Relaxed structures from a DFT study of interstitial F in amorphous InGaZnO4 of low density (4.75 g/cm³)

They can include metastable forms and reference structures, such as a clean host or a free molecule. Learned potentials proposed many of the starting structures, and made any amorphous part.

A periodic cell (FGa24In24O96Zn24, charge -1), relaxed in r2SCAN:
169
Lattice="13.7055 0 0 0 13.7055 0 0 0 13.7055" pbc="T T T"
In 7.018 1.538 0.077
O 7.49 8.262 0.176
Zn 1.056 10.881 0.232
O 13.121 1.014 0.346
Ga 7.588 6.433 0.368
Ga 3.1 8.301 0.391
O 4.841 7.998 0.734
O 10.301 11.564 0.669
Ga 10.31 7.524 0.846
In 3.959 11.451 0.802
O 6.251 5.286 0.941
O 8.549 0.449 0.956
Zn 3.73 2.054 0.971
O 11.737 6.336 0.958
O 5.866 10.669 1.03
In 10.274 4.425 1.141
In 0.01 6.921 1.125
O 5.542 2.355 1.211
O 2.464 9.94 1.159
O 9.123 6.153 1.286
O 2.1 7.069 1.278
O 13.475 12.016 1.338
In 1.031 0.132 1.36
Ga 6.39 8.961 1.574
Zn 12.229 1.947 1.706
O 8.633 3.09 1.702
Zn 4.984 6.46 1.952
O 2.253 1.691 2.06
Zn 6.718 3.744 2.053
O 10.548 8.741 2.132
O 11.838 3.708 2.207
O 13.44 8.707 2.237
In 9.679 10.636 2.335
Ga 9.111 1.471 2.487
O 7.817 9.776 2.595
O 3.818 12.25 2.711
O 10.848 0.973 2.771
O 0.52 5.747 2.865
Zn 1.527 9.15 2.877
O 3.781 5.369 2.962
O 6.061 7.736 3.026
Ga 2.256 6.34 3.054
Ga 11.978 8.788 3.356
In 13.192 11.835 3.406
O 13.31 1.894 3.55
O 1.159 13.36 3.464
In 13.283 4.108 3.68
O 11.5 10.625 3.658
O 6.234 3.816 3.865
O 2.528 7.929 3.936
O 1.149 10.7 3.949
Ga 2.391 12.008 3.853
In 1.727 1.637 4.081
O 8.956 11.673 4.096
O 8.351 1.269 4.168
Zn 4.985 12.608 4.245
Ga 7.589 10.342 4.302
Ga 11.848 1.049 4.366
F 9.319 4.033 4.354
Zn 4.802 4.866 4.501
O 1.391 3.605 4.679
O 12.216 13.018 4.793
O 5.742 0.572 4.855
Ga 5.987 7.886 4.854
O 11.882 8.061 4.963
O 6.447 11.61 5
Zn 10.665 11.87 5.053
In 7.482 2.989 5.152
In 7.769 13.282 5.246
O 12.216 4.871 5.26
O 3.277 12.452 5.358
O 7.361 8.997 5.496
O 5.774 6.253 5.684
O 4.703 8.958 5.653
O 2.933 1.8 5.912
O 11.339 1.842 5.926
In 10.599 3.823 5.996
In 12.924 6.704 5.973
In 2.772 8.313 6.03
O 3.805 4.557 6.143
Ga 4.73 1.241 6.204
O 1.25 6.861 6.191
Ga 2.28 3.596 6.283
O 9.764 12.789 6.474
Zn 6.018 10.049 6.685
O 8.645 3.19 6.811
O 5.917 2.558 6.862
Ga 3.055 11.638 6.981
Ga 4.673 5.886 7.114
O 2.066 10.024 7.054
Zn 10.852 0.526 7.323
O 7.302 13.532 7.346
O 4.725 11.22 7.549
O 4.513 0.166 7.685
O 1.384 4.088 7.791
O 10.664 4.869 7.818
O 3.451 7.076 7.754
Zn 7.793 1.604 7.932
Zn 8.747 12.11 7.939
O 13.081 6.513 8.069
O 7.221 10.895 8.083
Ga 5.888 12.512 8.119
In 1.496 6.186 8.187
O 1.937 12.476 8.244
O 9.669 1.509 8.532
Ga 5.458 3.168 8.568
Zn 9.496 3.563 8.588
In 2.783 0.709 8.715
O 5.265 5.008 8.654
O 0.833 1.347 8.911
Zn 0.248 3.12 9.041
Ga 11.86 5.572 9.027
In 1.521 10.45 9.045
O 11.738 13.439 9.026
O 3.94 2.456 9.344
O 6.904 2.461 9.535
Zn 13.704 13.404 9.498
O 9.228 11.758 9.773
O 12.608 4.119 9.935
Zn 7.807 10.301 9.863
O 13.428 11.368 9.92
O 3.319 10.586 10.028
O 5.961 12.701 9.967
In 11.242 11.699 10.113
Zn 10.368 0.848 10.151
O 2.124 6.028 10.18
O 0.733 8.804 10.172
In 4.146 5.696 10.335
O 8.657 8.549 10.348
O 9.463 3.655 10.449
O 11.239 6.644 10.426
O 11.435 9.675 10.698
Zn 4.224 12.134 10.746
O 3.252 0.111 10.755
O 5.157 7.401 10.853
Ga 10.329 8.211 10.922
Ga 8.074 2.654 10.994
Ga 13.25 9.823 11.08
Zn 11.247 3.447 11.226
In 4.274 9.272 11.241
Ga 7.049 13.442 11.199
O 8.606 0.801 11.306
O 6.415 9.806 11.256
In 4.358 2.062 11.374
Zn 1.37 7.349 11.401
O 0.443 0.028 11.534
O 11.473 1.585 11.513
O 4.65 4.144 11.642
In 7.109 7.856 11.588
Ga 2.135 0.178 12.222
O 5.857 0.799 12.182
O 11.381 12.679 12.193
O 7.491 5.982 12.28
O 2.726 8.411 12.335
Ga 12.594 0.486 12.363
In 11.852 6.127 12.414
O 7.683 12.229 12.439
O 4.431 11.22 12.483
O 7.446 3.157 12.605
Zn 6.154 4.606 12.684
O 0.045 6.83 12.706
O 10.439 7.772 12.734
O 13.362 10.274 12.833
O 2.948 1.703 12.915
O 11.06 4.308 12.916
Zn 6.405 10.883 12.898
In 9.449 12.992 13.134
Zn 12.056 11.375 13.698
O 2.193 12.679 13.699

A periodic cell (FGa24In24O96Zn24, charge -1), relaxed in HSE06:
169
Lattice="13.7055 0 0 0 13.7055 0 0 0 13.7055" pbc="T T T"
Zn 12.047 11.388 0.002
In 7.001 1.533 0.059
O 7.475 8.259 0.171
Zn 1.052 10.911 0.224
O 13.117 1.015 0.36
Ga 7.596 6.437 0.361
Ga 3.103 8.303 0.386
O 10.285 11.552 0.687
O 4.835 8.012 0.757
In 3.96 11.433 0.804
O 8.539 0.472 0.939
O 6.265 5.291 0.942
Ga 10.328 7.528 0.851
Zn 3.719 2.072 0.964
O 11.75 6.346 0.959
O 5.863 10.667 1.033
In 10.287 4.435 1.141
In 0.021 6.901 1.134
O 2.457 9.944 1.135
O 5.543 2.35 1.198
O 9.138 6.157 1.26
O 2.099 7.096 1.291
O 13.467 12.028 1.346
In 1.025 0.137 1.362
Ga 6.394 8.963 1.577
Zn 12.233 1.963 1.723
O 8.655 3.104 1.707
Zn 6.726 3.738 2.047
Zn 5.002 6.468 1.953
O 2.245 1.69 2.055
O 11.85 3.733 2.204
O 10.545 8.729 2.154
O 13.432 8.663 2.265
In 9.688 10.621 2.352
Ga 9.104 1.481 2.484
O 7.822 9.786 2.591
O 3.805 12.247 2.695
O 10.839 1 2.777
O 0.551 5.707 2.834
Zn 1.519 9.144 2.874
O 3.793 5.387 2.968
O 6.074 7.744 3.035
Ga 2.264 6.344 3.052
Ga 11.974 8.779 3.377
In 13.188 11.841 3.405
O 1.154 13.377 3.459
O 13.299 1.911 3.559
In 13.273 4.126 3.69
O 11.514 10.621 3.657
Ga 2.38 12.023 3.838
O 6.253 3.803 3.867
O 1.143 10.716 3.915
O 2.504 7.922 3.954
In 1.714 1.655 4.063
O 8.968 11.656 4.103
O 8.335 1.265 4.163
Zn 4.977 12.592 4.238
Ga 7.596 10.335 4.301
Ga 11.843 1.058 4.368
F 9.336 4.056 4.374
Zn 4.822 4.857 4.496
O 1.367 3.6 4.687
O 12.209 13.024 4.773
O 5.735 0.552 4.854
Ga 6.002 7.872 4.863
O 11.87 8.066 4.989
O 6.459 11.609 4.973
Zn 10.67 11.864 5.063
In 7.502 2.997 5.15
In 7.753 13.279 5.235
O 12.216 4.891 5.269
O 3.271 12.422 5.345
O 7.365 8.995 5.494
O 5.793 6.239 5.691
O 4.707 8.92 5.671
O 2.944 1.809 5.861
O 11.34 1.855 5.925
In 10.611 3.834 6.01
In 12.903 6.721 6.008
In 2.768 8.306 6.038
O 3.801 4.56 6.124
Ga 4.727 1.238 6.192
O 1.219 6.896 6.217
Ga 2.287 3.591 6.267
O 9.763 12.787 6.476
Zn 6.016 10.029 6.694
O 8.65 3.189 6.801
O 5.913 2.55 6.856
Ga 3.056 11.626 6.973
Ga 4.674 5.874 7.103
O 2.073 10.013 7.065
Zn 10.836 0.533 7.324
O 7.297 13.523 7.332
O 4.731 11.229 7.527
O 4.5 0.168 7.673
O 3.444 7.055 7.729
O 1.402 4.085 7.779
O 10.661 4.874 7.825
Zn 7.795 1.597 7.926
Zn 8.741 12.09 7.93
O 13.083 6.498 8.086
O 7.214 10.885 8.087
Ga 5.884 12.513 8.113
In 1.499 6.174 8.177
O 1.956 12.46 8.244
O 9.668 1.519 8.533
Ga 5.457 3.156 8.562
Zn 9.48 3.576 8.591
O 5.24 4.992 8.648
In 2.792 0.681 8.737
O 0.856 1.338 8.916
Zn 0.269 3.119 9.034
Ga 11.86 5.563 9.041
In 1.532 10.451 9.049
O 11.724 13.436 9.048
O 3.957 2.425 9.354
O 6.918 2.482 9.515
Zn 13.685 13.421 9.513
O 9.247 11.725 9.756
O 12.608 4.103 9.925
Zn 7.819 10.276 9.853
O 13.428 11.372 9.912
O 3.328 10.57 10.028
O 5.954 12.708 9.96
In 11.244 11.696 10.116
Zn 10.358 0.856 10.158
O 2.14 6.035 10.16
O 0.745 8.827 10.191
In 4.151 5.698 10.33
O 11.251 6.64 10.442
O 8.666 8.527 10.356
O 9.461 3.649 10.454
O 11.441 9.676 10.691
O 3.238 0.097 10.77
O 5.168 7.4 10.819
Zn 4.222 12.125 10.758
Ga 10.341 8.209 10.928
Ga 8.069 2.652 10.987
Ga 13.251 9.841 11.078
Zn 11.247 3.453 11.24
In 4.284 9.261 11.227
Ga 7.036 13.449 11.195
O 8.584 0.803 11.287
O 6.416 9.79 11.261
In 4.345 2.076 11.378
Zn 1.376 7.344 11.399
O 11.464 1.591 11.522
O 0.424 0.046 11.55
O 4.645 4.153 11.637
In 7.106 7.845 11.572
Ga 2.119 0.193 12.225
O 5.845 0.813 12.168
O 11.352 12.693 12.213
O 7.482 5.989 12.279
O 2.769 8.373 12.325
Ga 12.576 0.498 12.38
In 11.865 6.142 12.427
O 7.669 12.245 12.443
O 4.426 11.205 12.492
O 7.43 3.144 12.595
Zn 6.155 4.606 12.686
O 0.061 6.807 12.72
O 10.468 7.791 12.743
O 13.358 10.3 12.826
O 2.939 1.72 12.902
O 11.072 4.334 12.923
Zn 6.404 10.877 12.898
In 9.429 12.968 13.161
O 2.185 12.701 13.701
